Relaxed structures from a DFT study of these cases:
- a Ga dangling bond (backed by three N) with added F near the interface of Al2SiO5 on GaN(0001)
- a Ga dangling bond (backed by three N) near the interface of Al2SiO5 on GaN(0001)

They can include metastable forms and reference structures, such as a clean host or a free molecule. Learned potentials proposed many of the starting structures, and made any amorphous part.

A periodic cell (Al30FGa75H4N75O76Si15, charge -1), relaxed in r2SCAN:
276
Lattice="11.4785 0 0 -0.4415 11.47 0 0.5053 -0.5656 23.5528" pbc="T T T"
N 0.463 1.671 0.034
N 2.698 3.994 0.05
N 7.231 8.606 0.036
N 0.988 10.141 0.011
N 9.352 10.87 0.037
N 8.072 5.555 0.077
N 10.277 7.851 0.054
Ga 8.447 0.725 0.506
Ga 5.371 1.498 0.5
Ga 3.634 7.538 0.54
Ga 7.565 3.737 0.559
Ga 4.504 4.524 0.578
Ga 1.412 5.304 0.628
Ga 9.875 6.009 0.615
Ga 6.692 6.829 0.628
Ga 5.841 9.832 0.563
Ga 2.822 10.554 0.563
Ga 2.245 2.216 0.657
Ga 10.689 3.002 0.657
Ga 0.581 8.345 0.654
Ga 8.93 9.085 0.72
Ga -0.358 11.379 0.681
N 8.444 0.695 2.48
N 5.39 1.452 2.473
N 2.302 2.278 2.544
N 7.591 3.744 2.521
N 4.518 4.51 2.546
N 3.615 7.548 2.531
N 5.856 9.878 2.526
N 2.803 10.572 2.483
N 10.681 2.985 2.596
N 1.415 5.314 2.577
N 9.82 6.041 2.57
N 6.719 6.81 2.583
N 0.554 8.332 2.583
N 8.932 9.086 2.635
N 11.045 11.358 2.563
Ga 6.696 0.193 3.173
Ga 3.61 0.924 3.203
Ga 8.907 2.47 3.179
Ga 5.824 3.226 3.167
Ga 2.748 4.019 3.178
Ga 11.138 4.765 3.22
Ga 8.043 5.528 3.184
Ga 4.945 6.288 3.176
Ga 1.874 7.074 3.237
Ga 10.274 7.82 3.235
Ga 7.152 8.591 3.21
Ga 4.082 9.334 3.16
Ga 0.995 10.137 3.241
Ga 9.324 10.894 3.21
Ga 0.541 1.683 3.256
F 1.872 0.414 4.003
N 6.741 0.184 5.139
N 8.902 2.476 5.141
N 5.839 3.248 5.13
N 2.74 3.983 5.149
N 8.038 5.533 5.146
N 4.94 6.292 5.138
N 4.068 9.351 5.136
N 3.737 0.96 5.232
N 11.128 4.777 5.171
N 1.866 7.038 5.187
N 10.249 7.819 5.186
N 7.152 8.597 5.165
N 9.367 10.89 5.167
N 0.464 1.762 5.266
N 0.959 10.01 5.259
Ga 11.589 -0.092 5.822
Ga 8.498 0.691 5.794
Ga 5.444 1.473 5.816
Ga 2.309 2.191 5.802
Ga 10.649 3.011 5.822
Ga 7.589 3.75 5.771
Ga 4.5 4.507 5.77
Ga 1.428 5.253 5.796
Ga 9.802 6.043 5.784
Ga 6.699 6.806 5.77
Ga 3.632 7.572 5.793
Ga 8.925 9.106 5.795
Ga 5.821 9.875 5.785
Ga 2.74 10.627 5.808
Ga 0.538 8.286 5.868
N 7.594 3.741 7.733
N 4.496 4.513 7.732
N 9.821 6.043 7.735
N 6.697 6.8 7.727
N 3.638 7.564 7.747
N 5.821 9.873 7.748
N 11.563 -0.098 7.809
N 8.499 0.69 7.754
N 5.402 1.472 7.768
N 2.301 2.203 7.794
N 10.675 2.995 7.779
N 1.429 5.269 7.754
N 0.557 8.333 7.826
N 8.926 9.096 7.758
N 2.744 10.613 7.796
Ga 8.044 5.539 8.317
Ga 6.723 0.195 8.358
Ga 3.643 0.922 8.402
Ga 0.514 1.7 8.387
Ga 8.922 2.478 8.389
Ga 5.819 3.259 8.376
Ga 2.746 3.999 8.393
Ga 11.144 4.769 8.375
Ga 4.936 6.284 8.4
Ga 1.889 7.048 8.405
Ga 10.26 7.824 8.385
Ga 7.148 8.585 8.361
Ga 4.063 9.33 8.426
Ga 9.35 10.869 8.431
Ga 0.986 10.131 8.466
N 8.067 5.552 10.249
N 6.709 0.225 10.285
N 5.808 3.272 10.325
N 11.161 4.762 10.331
N 1.897 7.05 10.343
N 10.296 7.816 10.327
N 7.136 8.57 10.306
N 3.634 0.914 10.386
N 0.494 1.693 10.367
N 8.936 2.492 10.354
N 2.736 4.005 10.37
N 4.932 6.262 10.366
N 4.065 9.298 10.386
N 9.302 10.855 10.421
N 0.974 10.168 10.501
Ga 5.396 1.468 10.936
Ga 2.282 2.202 10.883
Ga 7.59 3.799 10.862
Ga 9.823 6.043 10.869
Ga 6.709 6.783 10.895
Ga 5.837 9.883 10.9
Ga 8.435 0.713 10.975
Ga 10.692 3.007 10.979
Ga 4.492 4.511 11.049
Ga 1.431 5.298 10.971
Ga 0.579 8.321 10.951
Ga 8.897 9.019 11.021
Ga 11.482 -0.065 11.052
Ga 3.638 7.526 11.124
Ga 2.811 10.593 11.115
H 8.98 8.645 12.501
O 6 10.332 12.616
O 7.56 3.84 12.712
O 9.783 5.681 12.719
O 6.828 6.418 12.688
O 8.336 1.091 12.846
O 5.444 1.82 12.801
O 2.226 2.098 12.751
O 0.96 8.175 12.769
O 11.077 0.378 12.915
O 11.09 3.162 12.895
O 4.153 4.171 12.922
O 1.185 5.455 12.877
O 3.57 7.086 12.909
O 3.3 10.438 12.887
Al 7.097 2.268 13.411
Al 0.608 1.783 13.515
Al 11.136 4.837 13.492
Al 8.178 5.438 13.513
Al 3.856 2.247 13.604
Al 2.144 6.671 13.795
Al 9.497 0.196 13.897
O 8.13 10.107 14.023
Si 6.442 10.086 14.105
Si 0.545 8.828 14.191
Al 6.341 7.054 14.293
O 1.323 10.216 14.44
Si 2.865 10.802 14.378
Si 4.268 4.773 14.453
O 10.485 8.896 14.476
O 3.452 0.9 14.647
O 8.118 7.047 14.628
O 5.937 8.66 14.651
O 8.727 4.489 14.893
O 5.551 5.608 14.857
Al 8.826 8.645 14.852
O 7.091 2.411 15.08
O 4.075 3.259 15.14
O 2.941 5.524 15.107
O 1.147 7.55 15.095
O 6.46 -0.266 15.159
O 0.781 1.733 15.19
O 11.182 5.25 15.27
O 9.72 0.765 15.479
O 3.541 10.282 15.843
Si 9.75 4.762 16.033
Al 0.088 6.758 16.442
O 8.627 9.256 16.422
Al 1.046 0.824 16.571
Si 6.653 2.447 16.575
Al 5.601 -0.36 16.651
O 5.284 1.531 16.838
Al 3.606 2.412 16.751
O 10.099 3.368 16.845
O 0.747 10.578 16.871
Al 9.477 1.394 17.021
O 1.769 3.521 16.961
Al 2.776 5.059 16.971
O 9.69 6.117 16.963
O 6.592 3.903 17.214
O 2.672 0.984 17.302
O 1.454 6.189 17.425
O 11.144 8.153 17.407
Al 2.644 10.645 17.392
O 7.75 1.606 17.516
Al 11.71 3.247 17.694
O 3.881 6.617 17.686
O 6.705 6.792 17.723
O 3.996 3.893 17.755
Si 8.137 9.716 17.835
O 6.523 10.143 17.756
O 11.305 1.398 17.88
Si 0.376 9.43 17.973
O 9.349 -0.263 18.241
Al 8.422 6.74 18.234
O 2.012 9.065 18.194
O 4.199 10.817 18.213
Si 5.315 6.905 18.515
Al 2.406 7.335 18.452
Al 5.554 4.086 18.595
O 8.433 8.453 18.819
O 11.305 4.117 19.139
Al 5.432 10.072 19.215
O 11.221 10.205 19.203
Al 10.736 0.166 19.255
O 8.812 5.307 19.268
O 4.954 8.313 19.256
Al 7.539 1.731 19.383
O 9.166 2.54 19.39
O 5.377 5.591 19.54
O 6.2 2.821 19.627
Si 9.751 4.082 19.646
O 7.077 0.089 19.965
O 2.051 6.968 20.051
O 10.673 0.91 20.903
O 5.341 10.023 21.07
O 1.734 -0.374 21.268
O 7.677 1.993 21.325
O 1.417 2.571 21.28
O 10.114 3.797 21.272
O 2.314 4.734 21.282
O 9.378 7.308 21.287
O 6.352 7.496 21.322
O 2.924 9.046 21.336
O 8.027 9.853 21.324
O 4.609 2.622 21.394
O 0.227 8.641 21.427
Si 6.241 2.94 21.513
O 6.699 4.483 21.487
Al 5.669 5.878 21.51
O 0.252 6.015 21.455
Si 2.421 6.358 21.491
O 4.051 6.677 21.483
Al 4.602 8.436 21.523
Si 6.743 10.802 21.477
Al 9.438 2.137 21.567
Al 0.454 4.234 21.569
Al 0.835 0.995 21.743
Al 7.922 8.139 21.694
Al 3.049 3.219 21.769
Si 1.512 9.591 21.796
Si 10.863 7.316 21.851
H 4.053 0.372 22.527
H 8.537 5.002 22.61
H 9.824 10.223 22.573
N 7.168 -0.337 23.243
N 9.46 1.935 23.445
N 6.312 2.695 23.406
N 2.308 6.53 23.355
N 4.088 0.366 23.548
N 11.687 4.17 23.506
N 5.475 5.723 23.519
N 4.635 8.729 23.465

A periodic cell (Al30FGa75H4N75O76Si15, net moment 1 μB), relaxed in r2SCAN:
276
Lattice="11.4785 0 0 -0.4415 11.47 0 0.5053 -0.5656 23.5528" pbc="T T T"
N 3.583 0.928 0.026
N 0.49 1.657 0.007
N 10.283 7.853 0.048
N 7.237 8.618 0.035
N 0.993 10.146 0.027
N 9.408 10.852 -0.002
N 2.69 3.97 0.074
N 8.075 5.569 0.058
Ga 8.438 0.664 0.338
Ga 5.378 1.496 0.485
Ga 10.745 3.041 0.519
Ga 7.553 3.754 0.485
Ga 3.635 7.539 0.535
Ga 4.5 4.524 0.575
Ga 1.417 5.311 0.612
Ga 9.882 6.015 0.592
Ga 6.693 6.839 0.622
Ga 0.583 8.342 0.649
Ga 5.84 9.832 0.558
Ga 2.812 10.56 0.591
Ga 2.243 2.197 0.689
Ga 8.94 9.091 0.717
Ga -0.336 11.391 0.706
N 8.401 0.607 2.276
N 10.75 3.053 2.436
N 5.384 1.449 2.47
N 7.6 3.736 2.495
N 4.513 4.498 2.548
N 3.615 7.563 2.531
N 5.833 9.87 2.525
N 2.279 2.196 2.614
N 1.431 5.309 2.569
N 9.824 6.051 2.555
N 6.725 6.805 2.578
N 0.558 8.341 2.584
N 8.945 9.111 2.634
N 2.75 10.622 2.553
N -0.357 11.39 2.622
Ga 8.953 2.414 2.691
Ga 6.712 0.186 3.131
Ga 3.632 0.93 3.197
Ga 5.829 3.222 3.16
Ga 2.744 3.999 3.19
Ga 11.143 4.78 3.19
Ga 8.055 5.528 3.179
Ga 4.944 6.29 3.17
Ga 1.881 7.071 3.23
Ga 10.269 7.828 3.231
Ga 7.158 8.596 3.204
Ga 4.071 9.342 3.178
Ga 0.99 10.129 3.232
Ga 9.327 10.932 3.238
Ga 0.488 1.724 3.257
F 9.794 1.5 4.092
N 6.754 0.198 5.112
N 5.815 3.243 5.122
N 11.138 4.739 5.149
N 8.037 5.546 5.139
N 4.941 6.293 5.132
N 4.074 9.357 5.144
N 3.651 0.931 5.159
N 0.573 1.704 5.227
N 2.736 3.992 5.153
N 1.867 7.064 5.178
N 10.272 7.803 5.181
N 7.153 8.595 5.159
N 0.987 10.123 5.185
N 9.357 10.816 5.219
N 8.87 2.538 5.737
Ga 11.565 -0.094 5.84
Ga 5.413 1.454 5.78
Ga 2.333 2.206 5.827
Ga 7.504 3.83 5.833
Ga 4.488 4.519 5.776
Ga 1.426 5.273 5.795
Ga 9.82 6.017 5.786
Ga 6.695 6.818 5.773
Ga 3.641 7.573 5.798
Ga 0.553 8.342 5.83
Ga 8.927 9.057 5.824
Ga 5.835 9.877 5.783
Ga 2.755 10.622 5.82
Ga 8.497 0.633 5.882
Ga 10.747 2.985 5.886
N 5.393 1.458 7.733
N 4.497 4.511 7.732
N 1.435 5.276 7.747
N 9.834 6.025 7.733
N 6.701 6.799 7.727
N 3.646 7.561 7.745
N 5.825 9.869 7.744
N 11.567 -0.102 7.816
N 8.498 0.643 7.834
N 2.319 2.2 7.801
N 10.739 2.981 7.831
N 7.573 3.759 7.794
N 0.568 8.353 7.787
N 8.931 9.068 7.78
N 2.748 10.613 7.789
Ga 8.053 5.555 8.347
Ga 6.709 0.185 8.382
Ga 3.65 0.917 8.419
Ga 0.545 1.679 8.435
Ga 8.94 2.467 8.381
Ga 5.8 3.243 8.396
Ga 2.748 4.005 8.405
Ga 11.163 4.768 8.402
Ga 4.943 6.279 8.41
Ga 1.893 7.056 8.396
Ga 10.28 7.811 8.384
Ga 7.148 8.579 8.377
Ga 4.07 9.325 8.428
Ga 0.993 10.132 8.48
Ga 9.36 10.836 8.47
N 6.701 0.221 10.301
N 5.805 3.26 10.337
N 11.169 4.761 10.347
N 8.075 5.557 10.268
N 1.9 7.05 10.332
N 10.31 7.81 10.323
N 7.136 8.566 10.316
N 3.638 0.911 10.392
N 0.508 1.68 10.396
N 8.946 2.488 10.353
N 2.739 4.004 10.376
N 4.937 6.256 10.37
N 4.067 9.295 10.383
N 0.981 10.164 10.5
N 9.313 10.838 10.452
Ga 2.291 2.202 10.904
Ga 7.597 3.793 10.863
Ga 9.832 6.043 10.889
Ga 6.71 6.78 10.916
Ga 5.837 9.876 10.914
Ga 8.439 0.709 10.975
Ga 5.397 1.46 10.963
Ga 10.697 3.001 10.99
Ga 1.437 5.3 10.982
Ga 0.587 8.317 10.956
Ga 8.902 9.001 11.036
Ga 11.491 -0.076 11.08
Ga 4.497 4.508 11.064
Ga 3.64 7.522 11.123
Ga 2.815 10.587 11.119
H 8.975 8.582 12.505
O 5.993 10.319 12.627
O 7.566 3.834 12.713
O 9.789 5.679 12.731
O 6.826 6.409 12.703
O 8.342 1.084 12.845
O 5.449 1.815 12.818
O 2.235 2.098 12.765
O 0.97 8.175 12.767
O 11.089 0.371 12.929
O 11.096 3.158 12.9
O 4.16 4.166 12.931
O 1.189 5.454 12.881
O 3.572 7.08 12.903
O 3.302 10.442 12.886
Al 7.108 2.263 13.417
Al 0.614 1.783 13.526
Al 11.142 4.831 13.502
Al 8.183 5.429 13.523
Al 3.863 2.244 13.62
Al 2.152 6.665 13.801
Al 9.502 0.187 13.896
O 8.137 10.097 14.015
Si 6.45 10.079 14.113
Si 0.55 8.825 14.19
Al 6.349 7.047 14.312
O 1.326 10.214 14.44
Si 2.867 10.8 14.379
Si 4.274 4.769 14.463
O 10.49 8.889 14.468
O 8.127 7.034 14.637
O 3.454 0.896 14.658
O 5.951 8.655 14.669
Al 8.833 8.636 14.85
O 8.742 4.475 14.897
O 5.554 5.602 14.872
O 7.105 2.409 15.085
O 2.942 5.517 15.109
O 1.153 7.548 15.094
O 6.472 -0.264 15.158
O 0.782 1.745 15.2
O 4.081 3.256 15.151
O 11.191 5.243 15.277
O 9.725 0.763 15.475
O 3.547 10.275 15.838
Si 9.758 4.759 16.04
Al 0.092 6.757 16.439
O 8.635 9.248 16.42
Al 5.603 -0.364 16.642
Al 1.053 0.833 16.577
Si 6.663 2.449 16.576
O 5.298 1.529 16.843
Al 3.619 2.405 16.759
O 10.1 3.377 16.879
O 0.746 10.585 16.871
Al 9.485 1.385 17.015
O 1.764 3.52 16.981
Al 2.774 5.052 16.972
O 9.694 6.12 16.961
O 6.599 3.903 17.219
O 2.678 0.984 17.307
O 1.455 6.187 17.424
O 11.146 8.154 17.4
Al 2.645 10.644 17.383
O 7.766 1.618 17.524
Al 11.712 3.25 17.72
O 3.887 6.606 17.67
O 6.706 6.788 17.704
O 6.522 10.137 17.743
O 3.998 3.889 17.758
Si 8.135 9.712 17.828
O 11.303 1.399 17.889
Si 0.38 9.428 17.966
O 9.349 -0.267 18.236
Al 8.422 6.748 18.214
O 2.017 9.065 18.183
O 4.197 10.815 18.203
Al 2.417 7.337 18.433
Si 5.317 6.9 18.496
Al 5.553 4.089 18.591
O 8.425 8.453 18.82
Al 10.741 0.151 19.244
O 11.314 4.114 19.184
O 4.952 8.302 19.241
Al 5.421 10.055 19.192
O 11.228 10.194 19.205
O 8.807 5.319 19.26
Al 7.527 1.727 19.374
O 9.156 2.549 19.439
O 5.385 5.596 19.537
O 6.19 2.821 19.63
Si 9.74 4.101 19.655
O 7.058 0.085 19.941
O 2.078 6.969 20.034
O 10.685 0.907 20.888
O 5.321 10.013 21.047
O 1.767 -0.375 21.258
O 7.656 1.974 21.327
O 1.415 2.574 21.266
O 10.098 3.831 21.281
O 2.327 4.737 21.283
O 9.381 7.312 21.288
O 6.349 7.502 21.336
O 8.016 9.861 21.309
O 4.598 2.613 21.401
O 0.28 6.05 21.428
O 0.221 8.667 21.44
O 2.92 9.021 21.359
Si 6.72 10.796 21.439
Al 9.431 2.15 21.505
Si 6.228 2.933 21.492
Al 0.459 4.258 21.496
O 6.692 4.476 21.49
Al 5.67 5.877 21.494
Si 2.42 6.366 21.481
O 4.054 6.676 21.494
Al 4.601 8.432 21.529
Al 0.851 0.987 21.711
Al 7.924 8.148 21.683
Al 3.04 3.213 21.778
Si 10.869 7.329 21.842
Si 1.52 9.595 21.804
H 9.987 10.161 22.541
H 4.032 0.364 22.559
H 8.548 5.031 22.59
N 7.14 -0.345 23.196
N 9.467 1.935 23.403
N 6.301 2.693 23.401
N 11.706 4.213 23.439
N 2.314 6.535 23.357
N 5.475 5.722 23.524
N 4.624 8.742 23.488

A periodic cell (Al30FGa75H4N75O76Si15, net moment 1 μB), relaxed in r2SCAN:
276
Lattice="11.4785 0 0 -0.4415 11.47 0 0.5053 -0.5656 23.5528" pbc="T T T"
N 3.581 0.928 0.027
N 0.479 1.686 0.011
N 10.294 7.846 0.047
N 7.234 8.609 0.018
N 9.388 10.875 0.031
N 2.7 3.964 0.083
N 8.08 5.56 0.073
Ga 8.419 0.755 0.364
Ga 5.376 1.503 0.491
Ga 7.578 3.737 0.548
Ga 3.643 7.536 0.531
Ga 5.847 9.838 0.541
Ga 10.683 2.998 0.637
Ga 4.511 4.519 0.581
Ga 1.422 5.293 0.632
Ga 9.881 6.002 0.609
Ga 6.697 6.828 0.618
Ga 0.598 8.329 0.643
Ga 2.831 10.555 0.58
Ga -0.268 11.38 0.594
Ga 2.241 2.198 0.694
Ga 8.936 9.061 0.673
N 8.374 0.722 2.296
N 5.379 1.454 2.474
N 7.598 3.744 2.517
N 3.616 7.562 2.529
N 5.843 9.878 2.514
N 2.769 10.614 2.545
N -0.264 11.349 2.487
N 2.278 2.19 2.618
N 10.682 2.972 2.584
N 4.506 4.502 2.552
N 1.425 5.292 2.583
N 9.825 6.047 2.568
N 6.727 6.82 2.577
N 0.567 8.324 2.579
N 8.948 9.118 2.629
Ga 9.352 10.963 2.779
Ga 6.706 0.193 3.133
Ga 3.635 0.928 3.195
Ga 8.903 2.442 3.191
Ga 5.833 3.235 3.164
Ga 2.746 3.991 3.199
Ga 11.138 4.755 3.21
Ga 8.044 5.526 3.185
Ga 4.946 6.291 3.169
Ga 1.886 7.056 3.233
Ga 10.284 7.82 3.232
Ga 7.149 8.603 3.204
Ga 4.082 9.339 3.175
Ga 1.012 10.107 3.213
Ga 0.504 1.663 3.261
F 10.032 0.738 4.123
N 6.753 0.193 5.112
N 5.821 3.244 5.128
N 8.038 5.55 5.147
N 4.937 6.296 5.13
N 4.081 9.359 5.143
N 3.643 0.934 5.159
N 0.579 1.699 5.232
N 8.869 2.533 5.186
N 2.742 3.999 5.158
N 11.145 4.749 5.16
N 1.866 7.07 5.182
N 10.275 7.803 5.178
N 7.145 8.587 5.157
N 0.984 10.129 5.174
N 9.363 10.79 5.74
Ga 5.405 1.461 5.774
Ga 2.33 2.222 5.829
Ga 10.68 2.969 5.797
Ga 7.569 3.779 5.798
Ga 4.501 4.518 5.776
Ga 1.428 5.275 5.799
Ga 9.82 6.012 5.784
Ga 6.688 6.801 5.775
Ga 3.641 7.577 5.799
Ga 0.554 8.35 5.835
Ga 5.84 9.884 5.791
Ga 2.76 10.624 5.819
Ga 0.154 -0.074 5.925
Ga 8.471 0.739 5.866
Ga 8.899 8.969 5.86
N 5.38 1.47 7.729
N 4.497 4.522 7.732
N 9.829 6.039 7.731
N 6.694 6.808 7.728
N 3.642 7.572 7.747
N 5.828 9.882 7.748
N 8.475 0.72 7.821
N 2.312 2.217 7.802
N 10.695 2.98 7.756
N 7.585 3.759 7.753
N 1.431 5.282 7.75
N 0.566 8.367 7.792
N 8.92 9.06 7.819
N 2.749 10.62 7.79
N 11.601 -0.083 7.885
Ga 8.044 5.553 8.33
Ga 6.702 0.208 8.376
Ga 3.64 0.929 8.419
Ga 0.531 1.719 8.432
Ga 8.929 2.504 8.406
Ga 5.811 3.257 8.376
Ga 2.751 4.016 8.405
Ga 11.15 4.761 8.372
Ga 4.937 6.287 8.411
Ga 1.889 7.064 8.399
Ga 10.287 7.813 8.401
Ga 7.131 8.583 8.395
Ga 4.07 9.335 8.431
Ga 9.348 10.874 8.435
Ga 1.006 10.136 8.515
N 6.696 0.232 10.296
N 5.803 3.271 10.324
N 11.162 4.762 10.325
N 8.067 5.563 10.256
N 1.895 7.059 10.334
N 10.311 7.815 10.334
N 7.129 8.575 10.328
N 3.631 0.92 10.393
N 0.498 1.706 10.393
N 8.942 2.507 10.364
N 2.736 4.014 10.375
N 4.932 6.266 10.369
N 4.064 9.305 10.386
N 9.302 10.859 10.427
N 0.981 10.169 10.524
Ga 2.285 2.214 10.903
Ga 7.586 3.806 10.866
Ga 9.826 6.044 10.876
Ga 6.706 6.787 10.912
Ga 5.832 9.89 10.918
Ga 8.432 0.722 10.971
Ga 5.392 1.474 10.955
Ga 10.691 3.016 11.002
Ga 1.429 5.306 10.973
Ga 0.585 8.322 10.974
Ga 8.902 9.022 11.025
Ga 11.481 -0.059 11.062
Ga 4.494 4.516 11.059
Ga 3.637 7.53 11.125
Ga 2.815 10.597 11.131
H 8.993 8.636 12.501
O 5.993 10.342 12.628
O 7.554 3.841 12.713
O 9.784 5.679 12.721
O 6.82 6.414 12.697
O 8.337 1.09 12.842
O 5.443 1.822 12.813
O 2.229 2.101 12.765
O 0.97 8.172 12.784
O 11.08 0.378 12.916
O 11.091 3.164 12.906
O 4.155 4.172 12.926
O 1.18 5.461 12.874
O 3.567 7.084 12.904
O 3.305 10.441 12.895
Al 7.101 2.268 13.417
Al 0.607 1.783 13.524
Al 11.136 4.839 13.501
Al 8.176 5.437 13.516
Al 3.858 2.25 13.618
Al 2.142 6.676 13.797
Al 9.496 0.186 13.888
O 8.127 10.099 14.024
Si 6.441 10.085 14.114
Si 0.546 8.831 14.203
Al 6.342 7.052 14.306
O 1.322 10.222 14.442
Si 2.864 10.805 14.386
Si 4.268 4.776 14.458
O 10.485 8.901 14.475
O 8.12 7.042 14.628
O 3.452 0.902 14.659
O 5.935 8.659 14.657
O 8.73 4.483 14.888
O 5.549 5.608 14.867
Al 8.828 8.64 14.854
O 7.1 2.408 15.087
O 4.077 3.263 15.147
O 2.938 5.525 15.105
O 1.144 7.552 15.106
O 6.463 -0.263 15.164
O 0.773 1.732 15.199
O 11.184 5.242 15.277
O 9.721 0.75 15.469
O 3.54 10.278 15.845
Si 9.746 4.755 16.033
Al 0.086 6.75 16.449
O 8.628 9.228 16.432
Al 5.594 -0.359 16.648
Al 1.043 0.81 16.57
Si 6.653 2.449 16.578
O 5.286 1.532 16.845
Al 3.596 2.408 16.756
O 10.088 3.357 16.842
O 0.74 10.565 16.872
Al 9.477 1.389 17.001
O 1.774 3.511 16.952
Al 2.775 5.053 16.966
O 9.685 6.112 16.959
O 6.592 3.904 17.22
O 2.665 0.974 17.305
O 1.455 6.181 17.426
O 11.139 8.139 17.424
Al 2.64 10.637 17.392
O 7.762 1.619 17.524
Al 11.71 3.24 17.675
O 3.885 6.61 17.677
O 6.703 6.791 17.71
O 6.517 10.135 17.745
O 3.991 3.889 17.761
Si 8.13 9.71 17.834
O 11.296 1.392 17.875
Si 0.374 9.418 17.978
O 9.346 -0.272 18.233
Al 8.419 6.748 18.218
O 2.011 9.056 18.197
O 4.193 10.813 18.211
Al 2.411 7.327 18.445
Si 5.315 6.899 18.504
Al 5.547 4.084 18.594
O 8.415 8.454 18.834
O 11.305 4.126 19.111
Al 10.736 0.155 19.238
Al 5.424 10.06 19.197
O 11.227 10.198 19.21
O 8.811 5.328 19.269
O 4.954 8.301 19.257
Al 7.528 1.735 19.376
O 9.154 2.563 19.442
O 5.382 5.592 19.54
O 6.188 2.821 19.634
Si 9.761 4.112 19.639
O 7.073 0.087 19.939
O 2.073 6.946 20.046
O 10.682 0.914 20.88
O 5.345 10.014 21.05
O 1.744 -0.375 21.276
O 7.662 1.971 21.328
O 1.422 2.577 21.269
O 10.136 3.836 21.264
O 2.338 4.722 21.309
O 9.396 7.309 21.288
O 6.358 7.493 21.323
O 2.946 9.046 21.291
O 8.034 9.865 21.319
O 4.612 2.596 21.418
O 0.244 8.639 21.418
Si 6.738 10.805 21.442
Al 9.437 2.169 21.495
Si 6.241 2.93 21.509
O 6.699 4.474 21.493
Al 5.675 5.871 21.495
O 0.289 6.019 21.46
Si 2.429 6.347 21.49
O 4.059 6.675 21.496
Al 4.613 8.429 21.5
Al 0.47 4.233 21.572
Al 0.837 1.002 21.714
Al 7.931 8.145 21.66
Al 3.054 3.198 21.788
Si 10.884 7.313 21.839
Si 1.541 9.58 21.763
H 4.036 0.369 22.559
H 8.548 5.004 22.605
H 9.892 10.196 22.566
N 7.147 -0.337 23.202
N 9.473 1.962 23.381
N 6.32 2.695 23.415
N 2.322 6.517 23.364
N 11.698 4.169 23.509
N 5.479 5.717 23.523
N 4.632 8.736 23.471
N 1.537 9.544 23.532
